Relaxed structures from a DFT study of interstitial H near the interface of amorphous Al2O3 on amorphous In3GaZn2O8

They can include metastable forms and reference structures, such as a clean host or a free molecule. Learned potentials proposed many of the starting structures, and made any amorphous part.

A periodic cell (Al52Ga10HIn30O158Zn20, charge -1), relaxed in r2SCAN:
271
Lattice="11 0 0 0 11 0 0 0 26.1985" pbc="T T T"
O 7.577 9.476 0.167
O 0.305 10.056 0.195
In 8.144 3.525 0.418
H 7.094 5.528 0.594
Zn 3.61 0.387 0.74
In 2.708 3.841 0.657
Zn 6.919 0.225 0.768
O 5.471 7.589 0.841
O 6.071 3.084 1.067
O 9.287 5.1 1.134
In 3.38 7.583 1.133
In 9.37 9.09 1.092
O 1.25 7.744 1.155
Ga 5.8 5.798 1.339
In 0.116 5.992 1.443
O 3.963 5.345 1.468
Zn 0.091 2.494 1.571
O 9.229 2.276 1.706
O 3.222 9.757 1.757
O 3.327 2.077 1.903
Zn 1.302 9.803 1.943
O 1.117 4.022 2.285
O 5.863 0.096 2.451
O 9.412 7.51 2.462
O 0.88 0.845 2.551
O 8.854 10.523 2.585
In 5.399 2.154 2.736
Zn 8.428 5.749 2.764
O 6.485 5.844 3.089
O 3.862 7.354 3.188
Ga 10.334 0.152 3.465
Ga 2.369 1.591 3.458
Zn 8.911 2.763 3.515
Zn 4.18 5.256 3.501
O 0.244 9.487 3.643
In 4.292 9.503 3.562
O 0.57 6.543 3.655
O 7.199 2.001 3.943
O 9.446 4.533 4.075
O 4.759 3.535 4.174
Ga 10.202 7.782 4.151
In 7.273 10.743 4.161
O 3.515 0.391 4.302
In 0.665 4.468 4.327
Zn 2.299 7.171 4.344
O 6.104 9.021 4.391
O 10.063 1.52 4.615
In 6.471 7.023 4.817
O 1.785 2.618 4.884
O 2.692 5.333 4.865
O 8.588 7.181 5.115
O 2.955 8.759 5.276
Zn 1.201 9.558 5.368
In 6.33 2.932 5.614
O 8.827 10.177 5.618
O 6.879 5.041 5.817
O 10.891 8.145 5.933
Zn 4.332 0.557 6.041
O 6.36 0.562 6.005
In 8.993 5.003 6.12
In 3.123 3.924 6.235
O 0.159 4.861 6.339
O 5.137 6.945 6.419
In 9.156 1.065 6.47
Zn 1.171 1.61 6.492
O 4.527 2.437 6.618
O 8.147 2.964 6.763
In 8.929 8.45 6.915
O 1.202 10.687 6.887
Zn 0.42 6.595 7.077
In 3.87 8.322 7.168
Zn 5.848 5.461 7.416
O 10.622 1.992 7.514
O 4.303 10.362 7.636
O 2.127 2.827 7.741
O 9.414 6.444 7.713
O 1.801 7.779 7.908
O 7.186 8.757 8.042
In 6.438 10.772 7.994
O 4.154 4.72 8.152
Ga 0.945 9.487 8.221
O 8.367 0.557 8.387
In 4.003 2.551 8.71
O 10.188 9.169 8.807
O 5.947 1.715 8.915
In 7.784 2.766 8.857
O 6.841 4.797 8.993
In 0.39 3.021 9.093
Zn 8.646 5.593 9.277
O 4.361 8.094 9.303
O 9.457 3.842 9.706
Zn 2.307 7.514 9.842
O 1.807 9.673 9.856
In 3.947 10.155 9.89
O 3.225 1.112 10.03
In 6.561 8.204 9.974
In 4.846 5.167 10.12
In 9.267 0.057 10.169
O 6.071 10.26 10.22
Ga 10.171 8.039 10.341
O 10.831 1.359 10.397
O 1.847 3.719 10.392
O 8.51 7.205 10.425
O 0.55 6.906 10.633
Zn 1.459 0.431 10.68
O 4.648 3.217 10.749
Zn 5.972 1.599 10.921
O 7.957 1.646 10.878
O 3.215 6.294 11.074
O 6.023 6.497 11.18
O 9.861 9.507 11.517
Ga 3.003 2.7 11.56
In 9.256 2.923 11.827
In 1.444 5.285 11.839
O 3.718 9.54 12.018
Zn 7.884 6.347 12.132
O 2.086 1.255 12.338
In 4.483 7.49 12.296
O 10.85 3.995 12.41
O 7.941 4.488 12.555
O 6.253 8.595 12.632
O 5.276 1.232 12.683
O 2.889 4.035 12.842
Zn 5.503 10.355 12.783
O 9.996 1.377 13.289
Ga 9.907 8.942 13.288
O 8.688 7.54 13.482
Ga 0.812 1.412 13.607
In 2.433 9.462 13.64
O 0.608 8.356 13.714
O 0.916 5.639 14.017
O 3.38 7.519 13.991
Al 10.953 4.203 14.137
Ga 5.866 2.045 14.194
O 5.666 3.89 14.216
Al 7.521 4.192 14.245
Zn 3.826 4.465 14.355
O 7.678 2.393 14.456
In 7.116 8.497 14.551
O 1.274 10.921 14.583
O 0.91 2.857 14.731
O 6.323 10.439 14.659
O 9.381 9.899 14.802
Al 0.732 7.072 14.932
O 9.418 4.487 14.963
In 9.118 1.056 15.198
O 7.256 5.688 15.305
O 3.036 9.366 15.711
O 10.185 7.234 15.835
Al 3.612 7.614 15.836
O 5.218 1.555 15.913
O 4.018 5.745 15.878
Al 8.947 5.947 15.906
O 5.589 7.66 15.899
O 1.894 6.872 16.211
Al 6.118 0.046 16.279
O 2.977 3.505 16.27
Al 5.745 5.827 16.346
Al 9.735 8.937 16.294
Al 1.79 10.5 16.274
Al 1.198 2.622 16.493
O 8.047 8.443 16.59
O 10.361 2.04 16.675
Al 2.334 5.171 16.671
O 7.808 0.367 16.77
O 2.033 1.124 16.868
Al 4.508 2.851 16.941
O 0.245 9.705 16.93
O 0.606 4.298 17.011
O 5.713 4.158 17.182
Al 9.757 3.56 17.391
Al 6.5 8.251 17.448
O 5.453 9.821 17.36
O 8.861 5.136 17.476
O 8.016 2.862 17.799
O 3.818 7.723 17.838
O 6.595 6.389 17.913
Al 7.244 4.439 18.072
O 2.544 10.236 18.195
Al 7.888 1.209 18.323
Al 4.042 9.381 18.311
O 4.17 2.024 18.438
O 2.506 5.28 18.424
Al 2.505 1.122 18.701
Al 0.787 9.606 18.671
O 1.387 2.562 18.787
Al 2.655 6.942 18.921
O 6.43 0.597 19.116
Al 1.076 4.358 19.091
O 1.272 7.979 19.128
O 10.159 3.479 19.181
O 6.784 8.535 19.195
O 10.104 9.08 19.262
O 9.291 0.873 19.353
O 10.996 5.735 19.447
Al 10.849 1.837 19.54
O 0.747 0.191 19.559
Al 7.164 6.803 19.65
O 7.468 4.735 19.823
Al 5.045 1.548 19.947
Al 10.615 7.425 19.902
Al 9.389 5.021 19.977
O 8.873 6.798 20.019
O 4.465 9.345 20.097
Al 6.329 9.975 20.248
Al 9.436 10.343 20.254
O 3.296 0.888 20.376
O 3.335 6.772 20.529
O 5.828 6.375 20.757
O 5.88 2.828 20.948
O 1.814 4.292 20.886
O 7.919 10.191 21.035
Al 4.75 7.753 21.235
O 5.514 0.343 21.318
O 0.393 1.892 21.268
Al 6.102 4.642 21.266
Al 3.748 10.492 21.438
Al 0.914 0.17 21.489
O 2.045 9.782 21.523
O 9.798 4.617 21.648
O 0.095 7.419 21.617
Al 2.891 5.492 21.653
O 10.363 10.378 21.733
O 6.114 8.742 21.879
Al 1.328 3.084 22.084
O 4.337 4.607 22.236
Al 6.486 1.617 22.293
Al 1.655 8.132 22.387
Al 0.049 5.742 22.539
O 3.594 8.157 22.592
Al 7.468 9.535 22.618
O 8.107 2.311 22.712
O 7.16 4.979 22.691
O 1.819 6.289 22.807
O 2.729 2.408 22.974
Al 8.735 4.126 23.01
O 3.918 10.855 23.24
O 0.634 4.055 23.333
O 1.016 0.424 23.384
Al 10.337 9.926 23.416
O 6.945 0.034 23.462
Al 4.12 3.365 23.498
O 8.872 8.834 23.455
O 5.449 2.203 23.617
O 9.738 5.861 23.775
O 0.672 8.795 23.846
Al 2.641 0.852 23.851
Al 4.09 7.854 24.24
Al 8.621 1.578 24.28
Al 6.479 5.617 24.253
Al 5.362 10.81 24.29
O 4.941 6.365 24.373
Al 9.13 7.332 24.445
O 9.826 0.287 24.512
O 9.382 3.322 24.583
O 5.355 9.079 24.714
O 7.451 7.019 24.901
Al 0.096 3.798 24.97
O 6.728 4.096 25.058
Al 0.516 0.566 25.313
O 4.004 3.36 25.274
O 2.736 8.067 25.342
O 2.331 0.552 25.518
Al 5.752 2.577 25.508
O 7.52 1.641 25.647
Al 0.934 8.403 25.615
O 5.173 0.723 25.801
O 0.451 2.274 25.834
O 10.183 7.753 25.79
Al 6.485 8.249 25.791
O 1.041 4.913 25.979

A periodic cell (Al52Ga10HIn30O158Zn20, net moment 1 μB), relaxed in r2SCAN:
271
Lattice="11 0 0 0 11 0 0 0 26.1985" pbc="T T T"
O 7.543 9.461 0.225
O 0.331 10.061 0.199
In 8.166 3.465 0.325
H 8.935 5.987 0.361
In 2.553 3.74 0.64
O 5.543 7.179 0.629
Zn 6.906 0.179 0.849
Zn 3.54 0.325 0.779
O 9.196 5.258 0.945
Ga 5.723 5.286 1.048
O 5.933 3.133 1.086
In 3.474 7.478 1.117
In 9.404 9.126 1.088
O 1.313 7.742 1.159
O 3.846 5.222 1.403
In 0.211 6.004 1.538
Zn 0.062 2.399 1.628
O 9.184 2.411 1.708
O 3.252 9.664 1.746
O 3.251 2.032 1.898
Zn 1.317 9.725 1.973
O 1.012 4.008 2.284
O 5.812 0.095 2.431
O 9.5 7.461 2.383
O 8.839 10.565 2.534
O 0.835 0.789 2.576
O 6.554 5.613 2.723
In 5.31 2.111 2.781
Zn 8.458 5.801 2.87
O 3.943 7.249 3.18
Zn 4.104 5.177 3.421
Ga 2.322 1.537 3.487
Ga 10.292 0.082 3.553
Zn 8.836 2.747 3.557
O 0.222 9.437 3.638
In 4.273 9.466 3.588
O 0.593 6.514 3.659
O 7.14 1.962 3.921
O 9.453 4.523 4.006
Ga 10.205 7.743 4.137
O 4.715 3.523 4.171
O 6.152 8.918 4.196
In 7.244 10.707 4.163
O 3.55 0.385 4.271
In 0.649 4.413 4.366
Zn 2.344 7.118 4.36
O 10.025 1.535 4.596
In 6.365 6.885 4.588
O 2.652 5.273 4.834
O 1.764 2.577 4.899
O 8.534 7.12 4.956
O 2.946 8.738 5.237
Zn 1.172 9.491 5.396
O 8.87 10.174 5.528
In 6.295 2.883 5.62
O 6.839 5.008 5.675
O 10.836 8.099 5.915
O 6.33 0.49 5.984
Zn 4.293 0.514 6.06
In 8.947 4.983 6.086
In 3.127 3.926 6.257
O 0.098 4.848 6.337
O 5.11 6.919 6.281
In 9.161 1.053 6.477
Zn 1.185 1.586 6.543
O 4.499 2.392 6.608
O 8.118 2.958 6.734
In 8.868 8.424 6.85
O 1.155 10.66 6.879
Zn 0.37 6.575 7.103
In 3.878 8.27 7.161
Zn 5.857 5.487 7.333
O 10.609 2.015 7.506
O 4.277 10.319 7.628
O 9.337 6.439 7.651
O 2.117 2.833 7.758
O 1.776 7.762 7.888
O 7.145 8.737 7.981
In 6.417 10.761 8.01
O 4.163 4.719 8.093
Ga 0.921 9.472 8.239
O 8.355 0.549 8.372
In 3.995 2.538 8.714
In 7.777 2.772 8.849
O 10.161 9.151 8.802
O 5.942 1.712 8.91
O 6.825 4.819 8.916
In 0.369 3.029 9.108
Zn 8.628 5.602 9.259
O 4.362 8.043 9.273
O 9.436 3.857 9.712
Zn 2.28 7.495 9.836
In 6.562 8.171 9.935
O 1.798 9.657 9.862
In 3.937 10.122 9.889
O 3.232 1.092 10.024
In 4.825 5.196 10.068
In 9.249 0.056 10.175
O 6.067 10.221 10.202
O 10.822 1.355 10.392
O 1.824 3.73 10.406
O 8.503 7.194 10.424
Ga 10.159 8.042 10.352
O 0.531 6.893 10.634
Zn 1.459 0.437 10.674
O 4.633 3.241 10.73
Zn 5.959 1.631 10.924
O 7.947 1.665 10.872
O 3.202 6.295 11.075
O 6.021 6.481 11.174
O 9.86 9.504 11.532
Ga 2.994 2.723 11.561
In 9.243 2.936 11.845
In 1.426 5.292 11.861
O 3.726 9.529 12.014
Zn 7.873 6.358 12.148
O 2.083 1.274 12.332
In 4.487 7.475 12.298
O 10.828 4.012 12.455
O 7.966 4.508 12.629
O 5.29 1.229 12.685
O 6.25 8.576 12.662
Zn 5.516 10.347 12.77
O 2.883 4.048 12.854
O 9.996 1.389 13.303
Ga 9.911 8.939 13.302
O 8.694 7.535 13.513
Ga 0.815 1.426 13.606
In 2.439 9.458 13.634
O 0.612 8.357 13.74
O 3.389 7.523 14.003
O 0.92 5.635 14.067
Ga 5.871 2.037 14.202
Al 10.946 4.207 14.183
O 5.662 3.885 14.255
Al 7.505 4.189 14.298
Zn 3.831 4.484 14.354
O 7.678 2.394 14.491
In 7.123 8.507 14.567
O 1.284 10.928 14.572
O 6.331 10.45 14.665
O 0.908 2.854 14.756
O 9.382 9.901 14.82
Al 0.74 7.079 14.963
O 9.447 4.457 15.111
In 9.132 1.059 15.212
O 7.266 5.678 15.367
O 3.056 9.385 15.719
Al 3.625 7.633 15.84
O 5.221 1.562 15.929
O 4.025 5.759 15.891
O 10.198 7.241 15.874
O 5.603 7.672 15.929
Al 8.948 5.972 15.972
O 1.91 6.898 16.241
Al 6.124 0.056 16.28
O 2.979 3.518 16.29
Al 9.744 8.945 16.308
Al 1.799 10.514 16.253
Al 5.743 5.844 16.382
Al 1.209 2.632 16.514
O 8.061 8.437 16.623
O 10.37 2.043 16.716
Al 2.354 5.191 16.679
O 7.807 0.379 16.79
O 2.044 1.127 16.872
Al 4.513 2.865 16.944
O 0.265 9.714 16.928
O 0.62 4.318 17.037
O 5.701 4.179 17.227
Al 9.75 3.597 17.348
O 5.479 9.845 17.391
Al 6.51 8.268 17.477
O 8.861 5.182 17.563
O 8.009 2.893 17.803
O 3.845 7.747 17.861
O 6.582 6.409 17.967
Al 7.234 4.462 18.11
O 2.566 10.252 18.223
Al 7.887 1.239 18.325
Al 4.062 9.403 18.328
O 4.173 2.034 18.445
O 2.519 5.301 18.439
Al 2.514 1.132 18.694
Al 0.807 9.618 18.658
O 1.402 2.578 18.784
Al 2.677 6.964 18.925
Al 1.066 4.378 19.056
O 6.437 0.628 19.161
O 10.164 3.503 19.165
O 1.294 8.001 19.151
O 6.793 8.561 19.238
O 10.116 9.098 19.259
O 9.289 0.897 19.357
O 0.752 0.215 19.533
Al 10.848 1.864 19.502
O 0.005 5.759 19.458
Al 7.178 6.83 19.683
Al 5.034 1.569 19.948
O 7.455 4.752 19.872
Al 10.628 7.447 19.901
Al 9.395 5.042 19.95
O 8.885 6.82 20.049
O 4.497 9.388 20.131
Al 9.439 10.364 20.24
Al 6.34 10.024 20.26
O 3.309 0.905 20.397
O 3.392 6.796 20.531
O 5.868 2.868 20.948
O 1.795 4.316 20.888
O 5.897 6.422 20.872
O 7.928 10.233 21.052
O 0.401 1.911 21.253
Al 6.098 4.671 21.305
Al 4.777 7.789 21.279
Al 0.92 0.2 21.417
O 5.531 0.397 21.386
O 2.042 9.831 21.539
Al 3.75 10.505 21.463
O 9.776 4.623 21.644
Al 2.901 5.504 21.617
O 0.123 7.443 21.611
O 10.379 10.418 21.709
O 6.114 8.806 21.962
Al 1.326 3.103 22.076
O 4.321 4.585 22.192
Al 6.435 1.729 22.262
Al 1.665 8.149 22.381
Al 0.073 5.76 22.515
O 3.581 8.253 22.584
Al 7.52 9.556 22.618
O 8.112 2.233 22.722
O 7.14 4.826 22.829
O 1.853 6.298 22.793
O 2.719 2.406 22.988
Al 8.759 4.015 22.968
O 0.601 4.042 23.334
O 3.924 10.901 23.278
O 0.955 0.406 23.428
O 8.955 8.926 23.421
Al 10.447 10.015 23.403
Al 4.093 3.406 23.498
O 6.996 0.025 23.593
O 5.533 2.369 23.679
O 9.836 5.958 23.77
Al 2.594 0.852 23.865
O 0.7 8.79 23.858
O 4.973 6.395 24.098
Al 8.35 1.259 24.223
Al 6.539 5.762 24.23
Al 4.083 7.849 24.209
Al 5.341 10.737 24.33
Al 9.234 7.441 24.364
O 9.775 0.281 24.567
O 9.277 3.476 24.632
O 7.544 7.126 24.834
O 5.327 9.047 24.798
Al 0.017 3.861 24.965
O 3.966 3.37 25.281
O 2.763 8.011 25.346
Al 0.474 0.606 25.36
O 2.295 0.632 25.545
O 7.387 1.701 25.643
Al 5.576 2.466 25.589
O 6.628 4.693 25.631
Al 0.969 8.39 25.626
O 5.103 0.69 25.807
O 10.189 7.775 25.805
Al 6.508 8.205 25.817
O 0.383 2.326 25.853
O 0.964 4.949 25.996

A periodic cell (Al52Ga10HIn30O158Zn20, charge +1), relaxed in r2SCAN:
271
Lattice="11 0 0 0 11 0 0 0 26.1985" pbc="T T T"
O 7.537 9.447 0.243
O 0.346 10.087 0.214
In 8.193 3.448 0.304
H 8.928 5.972 0.365
In 2.551 3.744 0.625
O 5.563 7.161 0.644
Zn 6.863 0.154 0.843
Zn 3.528 0.334 0.781
O 9.203 5.253 0.955
O 5.939 3.124 1.093
Ga 5.732 5.269 1.054
In 3.494 7.475 1.117
In 9.405 9.145 1.1
O 1.335 7.758 1.179
O 3.853 5.213 1.411
In 0.214 6.029 1.533
Zn 0.067 2.426 1.609
O 9.19 2.41 1.715
O 3.263 9.674 1.753
O 3.258 2.043 1.906
Zn 1.326 9.731 1.973
O 1.015 4.023 2.288
O 9.498 7.468 2.395
O 5.81 0.089 2.457
O 0.84 0.815 2.574
O 8.843 10.566 2.555
O 6.558 5.608 2.74
In 5.316 2.113 2.784
Zn 8.463 5.799 2.867
O 3.958 7.251 3.184
Zn 4.097 5.167 3.417
Ga 10.308 0.105 3.536
Ga 2.326 1.555 3.487
Zn 8.836 2.751 3.557
O 0.227 9.455 3.64
In 4.284 9.477 3.585
O 0.595 6.527 3.663
O 7.142 1.964 3.927
O 9.453 4.525 4.012
Ga 10.202 7.752 4.139
O 4.713 3.52 4.178
O 6.151 8.922 4.218
In 7.252 10.708 4.173
O 3.537 0.388 4.278
Zn 2.35 7.123 4.346
In 0.651 4.426 4.362
O 10.018 1.532 4.603
In 6.364 6.885 4.583
O 2.657 5.28 4.838
O 1.76 2.588 4.899
O 8.529 7.125 4.963
O 2.946 8.743 5.229
Zn 1.174 9.496 5.393
In 6.294 2.884 5.623
O 8.853 10.174 5.555
O 6.839 5.009 5.676
O 10.83 8.11 5.913
O 6.324 0.498 5.983
Zn 4.289 0.522 6.059
In 8.947 4.985 6.087
In 3.124 3.927 6.256
O 0.1 4.86 6.33
O 5.104 6.913 6.27
In 9.166 1.052 6.485
Zn 1.178 1.597 6.542
O 4.499 2.398 6.61
O 8.114 2.958 6.734
In 8.864 8.422 6.856
O 1.142 10.67 6.871
Zn 0.368 6.584 7.096
In 3.881 8.272 7.148
Zn 5.853 5.486 7.329
O 10.603 2.046 7.495
O 9.335 6.436 7.649
O 4.277 10.317 7.613
O 2.116 2.834 7.754
O 1.778 7.771 7.868
O 7.136 8.732 7.974
In 6.417 10.761 8.003
O 4.158 4.725 8.088
Ga 0.918 9.477 8.229
O 8.356 0.544 8.373
In 3.991 2.539 8.715
In 7.772 2.773 8.85
O 10.16 9.146 8.783
O 5.942 1.714 8.904
O 6.82 4.821 8.909
In 0.367 3.026 9.118
Zn 8.626 5.599 9.261
O 4.361 8.044 9.251
O 9.429 3.853 9.704
Zn 2.274 7.505 9.823
O 1.799 9.65 9.848
In 6.557 8.173 9.931
In 3.941 10.114 9.883
O 3.243 1.077 10.009
In 4.814 5.196 10.067
In 9.251 0.065 10.177
O 6.07 10.22 10.179
Ga 10.151 8.046 10.34
O 10.841 1.333 10.363
O 1.835 3.738 10.39
O 8.494 7.201 10.407
O 0.52 6.891 10.6
Zn 1.478 0.433 10.673
O 4.627 3.24 10.722
Zn 5.952 1.62 10.919
O 7.944 1.662 10.863
O 3.196 6.308 11.057
O 6.01 6.49 11.153
O 9.847 9.509 11.513
Ga 2.992 2.742 11.57
In 1.421 5.304 11.845
In 9.215 2.941 11.859
O 3.719 9.53 12.006
Zn 7.866 6.372 12.14
O 2.083 1.29 12.323
In 4.48 7.475 12.298
O 10.832 3.996 12.414
O 7.93 4.516 12.585
O 5.287 1.229 12.678
O 6.242 8.577 12.651
O 2.888 4.075 12.845
Zn 5.499 10.346 12.793
O 9.99 1.385 13.285
Ga 9.903 8.957 13.293
O 8.686 7.555 13.487
Ga 0.808 1.432 13.597
In 2.436 9.461 13.636
O 0.605 8.369 13.718
O 0.896 5.653 14.017
O 3.384 7.524 13.999
Al 10.935 4.216 14.142
Ga 5.865 2.052 14.192
O 5.659 3.897 14.239
Al 7.509 4.207 14.273
Zn 3.828 4.494 14.36
O 7.678 2.404 14.454
In 7.113 8.497 14.567
O 1.285 10.94 14.566
O 0.895 2.871 14.736
O 6.32 10.44 14.662
O 9.38 9.913 14.812
Al 0.729 7.084 14.939
O 9.416 4.49 15.008
In 9.118 1.068 15.204
O 7.254 5.699 15.342
O 3.042 9.383 15.714
O 10.185 7.244 15.849
Al 3.617 7.632 15.843
O 5.215 1.567 15.914
O 4.022 5.762 15.896
Al 8.947 5.961 15.939
O 5.595 7.677 15.932
O 1.896 6.886 16.218
Al 6.113 0.057 16.274
O 2.971 3.521 16.281
Al 9.738 8.948 16.297
Al 1.79 10.519 16.255
Al 5.744 5.847 16.379
Al 1.193 2.638 16.493
O 8.054 8.456 16.616
O 10.355 2.055 16.698
Al 2.346 5.19 16.683
O 7.794 0.39 16.783
O 2.023 1.136 16.872
Al 4.51 2.868 16.938
O 0.256 9.714 16.928
O 0.608 4.311 17.048
O 5.707 4.178 17.217
Al 9.746 3.578 17.402
O 5.471 9.848 17.392
O 8.858 5.159 17.52
Al 6.509 8.273 17.477
O 8.006 2.883 17.832
O 3.832 7.751 17.855
O 6.59 6.407 17.964
Al 7.236 4.46 18.108
O 2.559 10.255 18.216
Al 7.883 1.225 18.333
Al 4.056 9.406 18.329
O 4.171 2.031 18.437
O 2.513 5.303 18.44
Al 2.508 1.134 18.692
Al 0.799 9.613 18.659
O 1.394 2.573 18.808
Al 2.677 6.964 18.93
Al 1.071 4.374 19.071
O 6.435 0.615 19.173
O 10.154 3.496 19.204
O 1.292 7.996 19.153
O 6.794 8.557 19.238
O 10.116 9.089 19.271
O 9.289 0.887 19.363
O 0.75 0.205 19.547
Al 10.848 1.855 19.528
O 0 5.746 19.484
Al 7.182 6.827 19.683
Al 5.03 1.56 19.941
O 7.463 4.748 19.874
Al 10.632 7.441 19.916
Al 9.395 5.038 19.999
O 8.886 6.816 20.067
O 4.496 9.382 20.133
Al 6.342 10.014 20.268
Al 9.441 10.356 20.252
O 3.313 0.896 20.393
O 3.4 6.792 20.529
O 5.867 2.859 20.945
O 1.809 4.311 20.89
O 5.901 6.414 20.872
O 7.93 10.224 21.065
O 0.403 1.903 21.275
Al 6.095 4.666 21.302
Al 4.781 7.783 21.274
Al 0.921 0.19 21.423
O 5.526 0.385 21.398
Al 3.752 10.499 21.469
Al 2.914 5.5 21.616
O 0.136 7.434 21.625
O 2.046 9.829 21.557
O 9.758 4.634 21.701
O 10.381 10.412 21.724
O 6.12 8.789 21.962
Al 1.348 3.094 22.078
O 4.331 4.58 22.197
Al 6.415 1.721 22.256
Al 1.676 8.144 22.393
Al 0.106 5.759 22.545
O 3.595 8.246 22.589
Al 7.53 9.521 22.621
O 8.103 2.172 22.732
O 7.141 4.792 22.832
O 1.885 6.3 22.8
Al 8.725 3.919 22.948
O 2.739 2.39 22.983
O 0.644 4.044 23.333
O 3.921 10.886 23.295
O 8.97 8.912 23.435
Al 10.461 10.011 23.417
O 0.952 0.402 23.452
Al 4.101 3.401 23.501
O 6.991 10.971 23.619
O 5.538 2.357 23.687
Al 2.595 0.849 23.873
O 9.991 5.989 23.881
O 0.712 8.787 23.876
O 4.997 6.379 24.119
Al 8.311 1.173 24.228
Al 6.563 5.741 24.235
Al 4.09 7.825 24.211
Al 5.333 10.706 24.342
Al 9.277 7.443 24.396
O 9.771 0.266 24.586
O 9.273 3.522 24.619
O 7.578 7.101 24.843
O 5.331 9.021 24.814
Al 0.004 3.943 24.945
O 3.975 3.366 25.286
Al 0.468 0.64 25.361
O 2.777 8.005 25.358
O 2.293 0.68 25.559
O 7.388 1.685 25.647
Al 5.582 2.458 25.593
O 6.643 4.678 25.643
Al 0.984 8.404 25.641
O 5.109 0.673 25.82
O 0.368 2.374 25.841
Al 6.523 8.178 25.816
O 10.201 7.806 25.853
O 0.985 4.98 26.009
